Relaxed surfaces of Zr5Al3C (P63/mcm)

Miller indices refer to the conventional cell with roughly a = 8.3 Å, c = 5.6 Å. A slab's termination, or an adsorbate's site, needn't be the most stable one. Unless it was free, the lattice is the bulk crystal's, which may come from another functional.

A (10-10) slab (12 Al, 4 C and 20 Zr atoms), relaxed in RPBE with the first 18 atoms held:
36
Lattice="5.6618 0 0 0 8.381 0 0 0 28.0727" pbc="T T F"
Al 1.415 2.508 6.236
Al 4.246 5.873 6.236
Zr 0 0 6.73
Zr 2.831 0 6.73
Zr 4.246 3.255 7.569
Zr 1.415 5.126 7.569
Al 4.246 0.824 9.136
C 0 4.191 9.149
C 2.831 4.191 9.149
Al 1.415 7.557 9.136
Zr 1.415 2.321 9.158
Zr 4.246 6.06 9.158
Zr 4.246 3.259 10.77
Zr 1.415 5.122 10.77
Zr 0 0 11.577
Zr 2.831 0 11.577
Al 1.415 2.512 12.065
Al 4.246 5.869 12.065
Al 4.246 1.674 13.502
Al 1.415 6.707 13.502
Zr 0 4.191 13.983
Zr 2.831 4.191 13.983
Zr 1.415 0.929 14.786
Zr 4.246 7.452 14.786
C 0 0 16.412
C 2.831 0 16.412
Zr 4.246 1.869 16.404
Al 1.415 3.365 16.423
Al 4.246 5.016 16.423
Zr 1.415 6.512 16.404
Zr 1.415 0.935 17.99
Zr 4.246 7.446 17.99
Zr 0 4.191 18.828
Zr 2.831 4.191 18.828
Al 4.246 1.684 19.325
Al 1.415 6.697 19.325

A (10-10) slab with H added as an adsorbate (24 Al, 8 C, 1 H and 40 Zr atoms), relaxed in RPBE with the first 36 atoms held:
73
Lattice="5.6618 8.381 0 -5.6618 8.381 0 0 0 28.0727" pbc="T T F"
Al 1.415 2.508 6.236
Al -1.415 5.873 6.236
Al 1.415 10.889 6.236
Al -1.415 14.254 6.236
Zr 0 0 6.73
Zr -2.831 8.381 6.73
Zr 0 8.381 6.73
Zr 2.831 8.381 6.73
Zr -1.415 3.255 7.569
Zr 1.415 5.126 7.569
Zr -1.415 11.636 7.569
Zr 1.415 13.507 7.569
C -2.831 4.191 9.149
C 0 4.191 9.149
C 2.831 4.191 9.149
Al -4.246 7.557 9.136
Al 1.415 7.557 9.136
Al -1.415 9.205 9.136
Al 4.246 9.205 9.136
C 0 12.572 9.149
Zr 1.415 2.321 9.158
Zr -1.415 6.06 9.158
Zr 1.415 10.702 9.158
Zr -1.415 14.441 9.158
Zr -1.415 3.259 10.77
Zr 1.415 5.122 10.77
Zr -1.415 11.64 10.77
Zr 1.415 13.503 10.77
Zr 0 0 11.577
Zr -2.831 8.381 11.577
Zr 0 8.381 11.577
Zr 2.831 8.381 11.577
Al 1.415 2.512 12.065
Al -1.415 5.869 12.065
Al 1.415 10.893 12.065
Al -1.415 14.25 12.065
Al -4.249 6.706 13.505
Al 1.412 6.709 13.495
Al -1.417 10.055 13.5
Al 4.251 10.055 13.499
Zr -2.827 4.19 13.979
Zr 0.001 4.195 13.981
Zr 2.831 4.196 13.963
Zr -0.005 12.57 13.994
Zr -1.418 7.445 14.784
Zr 4.246 7.444 14.785
Zr -4.246 9.301 14.795
Zr 1.416 9.311 14.78
C 0.002 0.007 16.419
Al 1.438 3.371 16.394
Al -1.421 5.005 16.432
Zr -4.249 6.517 16.413
Zr 1.411 6.513 16.39
C -2.833 8.388 16.42
C 0.002 8.376 16.399
C 2.827 8.377 16.399
Zr -1.417 10.249 16.408
Zr 4.253 10.251 16.408
Al 1.435 11.744 16.423
Al -1.452 13.385 16.432
Zr -1.419 7.454 17.987
Zr 4.246 7.455 17.987
Zr 1.416 9.311 17.989
Zr -4.246 9.374 18.018
Zr 0.011 4.12 18.816
Zr 0.021 12.586 18.813
Zr 2.81 12.591 18.849
Zr -2.84 12.501 18.852
Al -4.256 6.716 19.332
Al 1.41 6.681 19.314
Al -1.28 10.044 19.306
Al 4.117 10.046 19.303
H 1.408 2.648 19.456

A (10-10) slab with H added as an adsorbate (24 Al, 8 C, 1 H and 40 Zr atoms), relaxed in RPBE with the first 36 atoms held:
73
Lattice="5.6618 8.381 0 -5.6618 8.381 0 0 0 28.0727" pbc="T T F"
Al 1.415 2.508 6.236
Al -1.415 5.873 6.236
Al 1.415 10.889 6.236
Al -1.415 14.254 6.236
Zr 0 0 6.73
Zr -2.831 8.381 6.73
Zr 0 8.381 6.73
Zr 2.831 8.381 6.73
Zr -1.415 3.255 7.569
Zr 1.415 5.126 7.569
Zr -1.415 11.636 7.569
Zr 1.415 13.507 7.569
C -2.831 4.191 9.149
C 0 4.191 9.149
C 2.831 4.191 9.149
Al -4.246 7.557 9.136
Al 1.415 7.557 9.136
Al -1.415 9.205 9.136
Al 4.246 9.205 9.136
C 0 12.572 9.149
Zr 1.415 2.321 9.158
Zr -1.415 6.06 9.158
Zr 1.415 10.702 9.158
Zr -1.415 14.441 9.158
Zr -1.415 3.259 10.77
Zr 1.415 5.122 10.77
Zr -1.415 11.64 10.77
Zr 1.415 13.503 10.77
Zr 0 0 11.577
Zr -2.831 8.381 11.577
Zr 0 8.381 11.577
Zr 2.831 8.381 11.577
Al 1.415 2.512 12.065
Al -1.415 5.869 12.065
Al 1.415 10.893 12.065
Al -1.415 14.25 12.065
Al -4.246 6.702 13.49
Al 1.415 6.706 13.502
Al -1.42 10.055 13.5
Al 4.25 10.055 13.5
Zr -0.013 4.199 14.006
Zr -2.818 12.58 14.006
Zr 0.007 12.564 13.958
Zr 2.824 12.564 13.958
Zr -1.411 7.448 14.784
Zr 4.242 7.448 14.784
Zr -4.246 9.3 14.769
Zr 1.415 9.311 14.794
Al 1.415 3.317 16.386
Al -1.496 5.017 16.412
Zr -4.246 6.515 16.389
Zr 1.415 6.49 16.407
C -5.661 8.38 16.401
C -2.832 8.38 16.401
C 0.007 8.373 16.424
C 2.824 8.373 16.424
Zr -1.411 10.243 16.404
Zr 4.242 10.243 16.404
Al 1.415 11.77 16.423
Al -1.335 13.398 16.412
Zr -1.433 7.446 17.991
Zr 4.263 7.446 17.991
Zr -4.246 9.315 17.986
Zr 1.415 9.343 18.003
Zr -0.006 4.189 18.733
Zr -2.825 12.57 18.733
Zr -0.005 12.562 18.863
Zr 2.835 12.562 18.863
Al -4.246 6.707 19.307
Al 1.415 6.754 19.257
Al -1.43 10.071 19.321
Al 4.261 10.071 19.321
H 1.415 5.14 20.088

A (10-10) slab with H added as an adsorbate (24 Al, 8 C, 1 H and 40 Zr atoms), relaxed in RPBE with the first 36 atoms held:
73
Lattice="5.6618 8.381 0 -5.6618 8.381 0 0 0 28.0727" pbc="T T F"
Al 1.415 2.508 6.236
Al -1.415 5.873 6.236
Al 1.415 10.889 6.236
Al -1.415 14.254 6.236
Zr 0 0 6.73
Zr -2.831 8.381 6.73
Zr 0 8.381 6.73
Zr 2.831 8.381 6.73
Zr -1.415 3.255 7.569
Zr 1.415 5.126 7.569
Zr -1.415 11.636 7.569
Zr 1.415 13.507 7.569
C -2.831 4.191 9.149
C 0 4.191 9.149
C 2.831 4.191 9.149
Al -4.246 7.557 9.136
Al 1.415 7.557 9.136
Al -1.415 9.205 9.136
Al 4.246 9.205 9.136
C 0 12.572 9.149
Zr 1.415 2.321 9.158
Zr -1.415 6.06 9.158
Zr 1.415 10.702 9.158
Zr -1.415 14.441 9.158
Zr -1.415 3.259 10.77
Zr 1.415 5.122 10.77
Zr -1.415 11.64 10.77
Zr 1.415 13.503 10.77
Zr 0 0 11.577
Zr -2.831 8.381 11.577
Zr 0 8.381 11.577
Zr 2.831 8.381 11.577
Al 1.415 2.512 12.065
Al -1.415 5.869 12.065
Al 1.415 10.893 12.065
Al -1.415 14.25 12.065
Al -4.248 6.708 13.502
Al 1.414 6.707 13.499
Al -1.419 10.052 13.501
Al 4.243 10.058 13.496
Zr -2.834 4.195 13.991
Zr 0.014 4.181 13.98
Zr 2.832 4.192 13.984
Zr -0.016 12.575 13.978
Zr -1.418 7.454 14.783
Zr 4.251 7.452 14.791
Zr -4.248 9.313 14.794
Zr 1.411 9.306 14.778
C 0.001 0.006 16.423
Al 1.416 3.359 16.424
Al -1.401 5.028 16.408
Zr -4.246 6.508 16.397
Zr 1.416 6.514 16.409
C -2.833 8.384 16.416
C 0.003 8.382 16.412
C 2.836 8.378 16.405
Zr -1.42 10.248 16.41
Zr 4.232 10.262 16.379
Al 1.384 11.736 16.405
Al -1.423 13.403 16.425
Zr -1.416 7.449 17.995
Zr 4.258 7.46 18.007
Zr -4.262 9.312 18.015
Zr 1.43 9.32 17.995
Zr 0.005 4.215 18.816
Zr 2.836 12.517 18.773
Zr -2.833 12.554 18.821
Zr 0.001 12.593 18.821
Al -4.117 6.643 19.302
Al 1.454 6.707 19.324
H 5.497 8.579 19.316
Al -1.385 10.061 19.326
Al 4.241 10.08 19.313

A (10-10) slab (24 Al, 8 C and 40 Zr atoms), relaxed in RPBE with the first 36 atoms held:
72
Lattice="5.6618 8.381 0 -5.6618 8.381 0 0 0 28.0727" pbc="T T F"
Al 1.415 2.508 6.236
Al -1.415 5.873 6.236
Al 1.415 10.889 6.236
Al -1.415 14.254 6.236
Zr 0 0 6.73
Zr -2.831 8.381 6.73
Zr 0 8.381 6.73
Zr 2.831 8.381 6.73
Zr -1.415 3.255 7.569
Zr 1.415 5.126 7.569
Zr -1.415 11.636 7.569
Zr 1.415 13.507 7.569
C -2.831 4.191 9.149
C 0 4.191 9.149
C 2.831 4.191 9.149
Al -4.246 7.557 9.136
Al 1.415 7.557 9.136
Al -1.415 9.205 9.136
Al 4.246 9.205 9.136
C 0 12.572 9.149
Zr 1.415 2.321 9.158
Zr -1.415 6.06 9.158
Zr 1.415 10.702 9.158
Zr -1.415 14.441 9.158
Zr -1.415 3.259 10.77
Zr 1.415 5.122 10.77
Zr -1.415 11.64 10.77
Zr 1.415 13.503 10.77
Zr 0 0 11.577
Zr -2.831 8.381 11.577
Zr 0 8.381 11.577
Zr 2.831 8.381 11.577
Al 1.415 2.512 12.065
Al -1.415 5.869 12.065
Al 1.415 10.893 12.065
Al -1.415 14.25 12.065
Al -4.26 6.705 13.499
Al 1.402 6.708 13.499
Al -1.399 10.056 13.499
Al 4.262 10.056 13.499
Zr -2.829 4.19 13.933
Zr 2.829 4.19 13.931
Zr 0.003 4.191 14.041
Zr -0.002 12.572 14.046
Zr -1.425 7.451 14.782
Zr 4.237 7.451 14.782
Zr -4.235 9.311 14.783
Zr 1.426 9.311 14.782
Al 1.539 3.367 16.423
Al -1.533 5.017 16.42
Zr -4.272 6.514 16.401
Zr 1.388 6.515 16.401
C -5.661 8.381 16.408
C -2.83 8.381 16.412
C 0.001 8.382 16.407
C 2.831 8.381 16.411
Zr -1.388 10.248 16.401
Zr 4.274 10.248 16.401
Al 1.541 11.743 16.418
Al -1.546 13.398 16.42
Zr -1.423 7.445 17.991
Zr 4.239 7.445 17.99
Zr -4.237 9.317 17.991
Zr 1.425 9.317 17.99
Zr 0 4.191 18.697
Zr -0.001 12.573 18.687
Zr -2.831 4.19 18.935
Zr 2.831 4.191 18.943
Al -4.298 6.694 19.317
Al 1.362 6.695 19.318
Al -1.362 10.068 19.317
Al 4.297 10.068 19.317

A (10-10) slab with OH added as an adsorbate (24 Al, 8 C, 1 H, 1 O and 40 Zr atoms), relaxed in RPBE with the first 36 atoms held:
74
Lattice="5.6618 8.381 0 -5.6618 8.381 0 0 0 28.0727" pbc="T T F"
Al 1.415 2.508 6.236
Al -1.415 5.873 6.236
Al 1.415 10.889 6.236
Al -1.415 14.254 6.236
Zr 0 0 6.73
Zr -2.831 8.381 6.73
Zr 0 8.381 6.73
Zr 2.831 8.381 6.73
Zr -1.415 3.255 7.569
Zr 1.415 5.126 7.569
Zr -1.415 11.636 7.569
Zr 1.415 13.507 7.569
C -2.831 4.191 9.149
C 0 4.191 9.149
C 2.831 4.191 9.149
Al -4.246 7.557 9.136
Al 1.415 7.557 9.136
Al -1.415 9.205 9.136
Al 4.246 9.205 9.136
C 0 12.572 9.149
Zr 1.415 2.321 9.158
Zr -1.415 6.06 9.158
Zr 1.415 10.702 9.158
Zr -1.415 14.441 9.158
Zr -1.415 3.259 10.77
Zr 1.415 5.122 10.77
Zr -1.415 11.64 10.77
Zr 1.415 13.503 10.77
Zr 0 0 11.577
Zr -2.831 8.381 11.577
Zr 0 8.381 11.577
Zr 2.831 8.381 11.577
Al 1.415 2.512 12.065
Al -1.415 5.869 12.065
Al 1.415 10.893 12.065
Al -1.415 14.25 12.065
Al -4.246 6.705 13.492
Al 1.415 6.708 13.51
Al -1.421 10.057 13.501
Al 4.252 10.057 13.501
Zr -0.003 4.199 14.003
Zr 2.834 4.199 14.003
Zr 0.004 12.567 13.958
Zr 2.827 12.567 13.958
Zr -1.409 7.45 14.787
Zr 4.239 7.45 14.787
Zr -4.246 9.307 14.772
Zr 1.415 9.307 14.794
C 0.002 0.004 16.401
Al 1.415 3.335 16.405
Al -1.484 5.016 16.41
Zr -4.246 6.518 16.387
Zr 1.415 6.487 16.433
C -2.833 8.385 16.401
C 0.008 8.375 16.424
C 2.823 8.375 16.424
Zr -1.411 10.248 16.407
Zr 4.242 10.248 16.407
Al 1.415 11.765 16.401
Al -1.347 13.397 16.41
Zr -1.444 7.45 17.984
Zr 4.275 7.45 17.984
Zr -4.246 9.324 17.987
Zr 1.415 9.356 18.004
Zr -0.012 4.198 18.762
Zr -2.819 12.579 18.762
Zr 0.007 12.552 18.831
Zr 2.824 12.552 18.831
Al -4.246 6.702 19.308
Al 1.415 6.828 19.29
Al -1.429 10.078 19.318
Al 4.26 10.078 19.318
O 1.415 5.196 20.36
H 1.415 5.158 21.329

A (10-10) slab with OH added as an adsorbate (24 Al, 8 C, 1 H, 1 O and 40 Zr atoms), relaxed in RPBE with the first 36 atoms held:
74
Lattice="5.6618 8.381 0 -5.6618 8.381 0 0 0 28.0727" pbc="T T F"
Al 1.415 2.508 6.236
Al -1.415 5.873 6.236
Al 1.415 10.889 6.236
Al -1.415 14.254 6.236
Zr 0 0 6.73
Zr -2.831 8.381 6.73
Zr 0 8.381 6.73
Zr 2.831 8.381 6.73
Zr -1.415 3.255 7.569
Zr 1.415 5.126 7.569
Zr -1.415 11.636 7.569
Zr 1.415 13.507 7.569
C -2.831 4.191 9.149
C 0 4.191 9.149
C 2.831 4.191 9.149
Al -4.246 7.557 9.136
Al 1.415 7.557 9.136
Al -1.415 9.205 9.136
Al 4.246 9.205 9.136
C 0 12.572 9.149
Zr 1.415 2.321 9.158
Zr -1.415 6.06 9.158
Zr 1.415 10.702 9.158
Zr -1.415 14.441 9.158
Zr -1.415 3.259 10.77
Zr 1.415 5.122 10.77
Zr -1.415 11.64 10.77
Zr 1.415 13.503 10.77
Zr 0 0 11.577
Zr -2.831 8.381 11.577
Zr 0 8.381 11.577
Zr 2.831 8.381 11.577
Al 1.415 2.512 12.065
Al -1.415 5.869 12.065
Al 1.415 10.893 12.065
Al -1.415 14.25 12.065
Al -4.246 6.713 13.509
Al 1.415 6.697 13.481
Al -1.423 10.052 13.504
Al 4.254 10.052 13.504
Zr -0.011 4.191 13.983
Zr -2.82 12.572 13.983
Zr 0.008 12.569 13.978
Zr 2.823 12.569 13.978
Zr -1.427 7.443 14.784
Zr 4.257 7.443 14.784
Zr -4.246 9.301 14.798
Zr 1.415 9.307 14.776
C 0.003 0.01 16.426
Al 1.415 3.371 16.391
Al -1.444 4.997 16.435
Zr -4.246 6.526 16.419
Zr 1.415 6.498 16.36
C -2.834 8.391 16.426
C -0.002 8.361 16.386
C 2.833 8.361 16.386
Zr -1.425 10.253 16.422
Zr 4.256 10.253 16.422
Al 1.415 11.746 16.439
Al -1.387 13.378 16.435
Zr -1.42 7.446 17.986
Zr 4.251 7.446 17.986
Zr 1.415 9.277 17.963
Zr -4.246 9.376 18.021
Zr -0.016 4.069 18.804
Zr -2.814 12.45 18.804
Zr 0.032 12.6 18.879
Zr 2.799 12.6 18.879
Al 1.415 6.617 19.253
Al -1.154 10.02 19.309
Al 3.985 10.02 19.309
Al -4.246 6.742 19.351
O 1.415 2.659 19.83
H 1.415 2.265 20.716

A (10-10) slab (24 Al, 8 C and 40 Zr atoms), relaxed in RPBE with the first 36 atoms held:
72
Lattice="5.6618 8.381 0 -5.6618 8.381 0 0 0 28.0727" pbc="T T F"
Al 1.415 2.508 6.236
Al -1.415 5.873 6.236
Al 1.415 10.889 6.236
Al -1.415 14.254 6.236
Zr 0 0 6.73
Zr -2.831 8.381 6.73
Zr 0 8.381 6.73
Zr 2.831 8.381 6.73
Zr -1.415 3.255 7.569
Zr 1.415 5.126 7.569
Zr -1.415 11.636 7.569
Zr 1.415 13.507 7.569
C -2.831 4.191 9.149
C 0 4.191 9.149
C 2.831 4.191 9.149
Al -4.246 7.557 9.136
Al 1.415 7.557 9.136
Al -1.415 9.205 9.136
Al 4.246 9.205 9.136
C 0 12.572 9.149
Zr 1.415 2.321 9.158
Zr -1.415 6.06 9.158
Zr 1.415 10.702 9.158
Zr -1.415 14.441 9.158
Zr -1.415 3.259 10.77
Zr 1.415 5.122 10.77
Zr -1.415 11.64 10.77
Zr 1.415 13.503 10.77
Zr 0 0 11.577
Zr -2.831 8.381 11.577
Zr 0 8.381 11.577
Zr 2.831 8.381 11.577
Al 1.415 2.512 12.065
Al -1.415 5.869 12.065
Al 1.415 10.893 12.065
Al -1.415 14.25 12.065
Al -4.246 6.711 13.501
Al 1.415 6.704 13.499
Al -1.417 10.054 13.501
Al 4.248 10.054 13.501
Zr -0.006 4.191 13.989
Zr -2.825 12.572 13.989
Zr 0.006 12.571 13.977
Zr 2.825 12.571 13.977
Zr -1.416 7.451 14.785
Zr 4.247 7.451 14.785
Zr -4.246 9.31 14.783
Zr 1.415 9.311 14.786
C 0 -0.001 16.411
Al 1.415 3.358 16.416
Al -1.435 5.016 16.422
Zr -4.246 6.513 16.404
Zr 1.415 6.513 16.402
C -2.831 8.38 16.411
C 0 8.381 16.411
C 2.831 8.381 16.411
Zr -1.418 10.248 16.405
Zr 4.249 10.248 16.405
Al 1.415 11.753 16.427
Al -1.396 13.397 16.422
Zr -1.414 7.444 17.992
Zr 4.245 7.444 17.992
Zr -4.246 9.318 17.988
Zr 1.415 9.316 17.992
Zr -2.832 4.191 18.84
Zr -0.001 4.189 18.809
Zr -2.83 12.57 18.809
Zr 0.001 12.572 18.84
Al -4.246 6.701 19.325
Al 1.415 6.694 19.32
Al -1.412 10.064 19.324
Al 4.243 10.064 19.324

A (10-10) slab with H added as an adsorbate (6 Al, 2 C, 1 H and 10 Zr atoms), relaxed in RPBE with the first 12 atoms held:
19
Lattice="5.6618 0 0 0 8.381 0 0 0 20.8145" pbc="T T F"
Al 1.415 2.518 6.246
Al 4.246 5.863 6.246
Zr 0 0 6.743
Zr 2.831 0 6.743
Zr 4.246 3.254 7.564
Zr 1.415 5.127 7.564
Al 4.246 0.833 9.157
Zr 1.415 2.328 9.157
C 0 4.191 9.157
C 2.831 4.191 9.157
Zr 4.246 6.053 9.157
Al 1.415 7.548 9.157
Zr 4.246 3.267 10.75
Zr 1.415 5.172 10.779
Zr 0.021 8.334 11.588
Zr 2.811 8.334 11.587
Al 4.248 5.821 12.022
Al 1.416 2.519 12.078
H 1.417 6.858 12.192

A (10-10) slab with H added as an adsorbate (6 Al, 2 C, 1 H and 10 Zr atoms), relaxed in RPBE with the first 12 atoms held:
19
Lattice="5.6618 0 0 0 8.381 0 0 0 20.8145" pbc="T T F"
Al 1.415 2.518 6.246
Al 4.246 5.863 6.246
Zr 0 0 6.743
Zr 2.831 0 6.743
Zr 4.246 3.254 7.564
Zr 1.415 5.127 7.564
Al 4.246 0.833 9.157
Zr 1.415 2.328 9.157
C 0 4.191 9.157
C 2.831 4.191 9.157
Zr 4.246 6.053 9.157
Al 1.415 7.548 9.157
Zr 4.246 3.27 10.75
Zr 1.415 5.16 10.762
Zr 2.832 0.007 11.551
Zr 5.661 0.007 11.55
Al 1.416 2.595 12.011
Al 4.246 5.89 12.067
H 1.415 1.014 12.889

A (10-10) slab with H added as an adsorbate (6 Al, 2 C, 1 H and 10 Zr atoms), relaxed in RPBE with the first 12 atoms held:
19
Lattice="5.6618 0 0 0 8.381 0 0 0 20.8145" pbc="T T F"
Al 1.415 2.518 6.246
Al 4.246 5.863 6.246
Zr 0 0 6.743
Zr 2.831 0 6.743
Zr 4.246 3.254 7.564
Zr 1.415 5.127 7.564
Al 4.246 0.833 9.157
Zr 1.415 2.328 9.157
C 0 4.191 9.157
C 2.831 4.191 9.157
Zr 4.246 6.053 9.157
Al 1.415 7.548 9.157
Zr 4.247 3.255 10.776
Zr 1.407 5.116 10.767
Zr 2.824 0.058 11.58
Zr 5.647 8.368 11.557
Al 4.095 5.916 12.044
Al 1.42 2.506 12.063
H 0.161 3.994 12.072

A (10-10) slab with OH added as an adsorbate (6 Al, 2 C, 1 H, 1 O and 10 Zr atoms), relaxed in RPBE with the first 12 atoms held:
20
Lattice="5.6618 0 0 0 8.381 0 0 0 20.8145" pbc="T T F"
Al 1.415 2.518 6.246
Al 4.246 5.863 6.246
Zr 0 0 6.743
Zr 2.831 0 6.743
Zr 4.246 3.254 7.564
Zr 1.415 5.127 7.564
Al 4.246 0.833 9.157
Zr 1.415 2.328 9.157
C 0 4.191 9.157
C 2.831 4.191 9.157
Zr 4.246 6.053 9.157
Al 1.415 7.548 9.157
Zr 4.246 3.272 10.733
Zr 1.416 5.171 10.764
Zr 0.004 8.38 11.546
Zr 2.825 8.379 11.545
Al 1.415 2.651 12.022
Al 4.248 5.896 12.055
O 1.414 1.042 13.133
H 1.416 1.047 14.103

A (10-10) slab with OH added as an adsorbate (6 Al, 2 C, 1 H, 1 O and 10 Zr atoms), relaxed in RPBE with the first 12 atoms held:
20
Lattice="5.6618 0 0 0 8.381 0 0 0 20.8145" pbc="T T F"
Al 1.415 2.518 6.246
Al 4.246 5.863 6.246
Zr 0 0 6.743
Zr 2.831 0 6.743
Zr 4.246 3.254 7.564
Zr 1.415 5.127 7.564
Al 4.246 0.833 9.157
Zr 1.415 2.328 9.157
C 0 4.191 9.157
C 2.831 4.191 9.157
Zr 4.246 6.053 9.157
Al 1.415 7.548 9.157
Zr 4.246 3.254 10.754
Zr 1.415 5.154 10.764
Zr 0.01 8.313 11.583
Zr 2.821 8.313 11.583
Al 4.246 5.782 12.014
Al 1.415 2.489 12.053
O 1.415 6.865 12.599
H 1.415 6.453 13.477

A (10-10) slab (6 Al, 2 C and 10 Zr atoms), relaxed in RPBE with the first 12 atoms held:
18
Lattice="5.6618 0 0 0 8.381 0 0 0 20.8145" pbc="T T F"
Al 1.415 2.518 6.246
Al 4.246 5.863 6.246
Zr 0 0 6.743
Zr 2.831 0 6.743
Zr 4.246 3.254 7.564
Zr 1.415 5.127 7.564
Al 4.246 0.833 9.157
Zr 1.415 2.328 9.157
C 0 4.191 9.157
C 2.831 4.191 9.157
Zr 4.246 6.053 9.157
Al 1.415 7.548 9.157
Zr 4.246 3.253 10.753
Zr 1.415 5.128 10.751
Zr 2.83 0.002 11.583
Zr 5.661 0.001 11.584
Al 1.414 2.52 12.068
Al 4.245 5.861 12.069
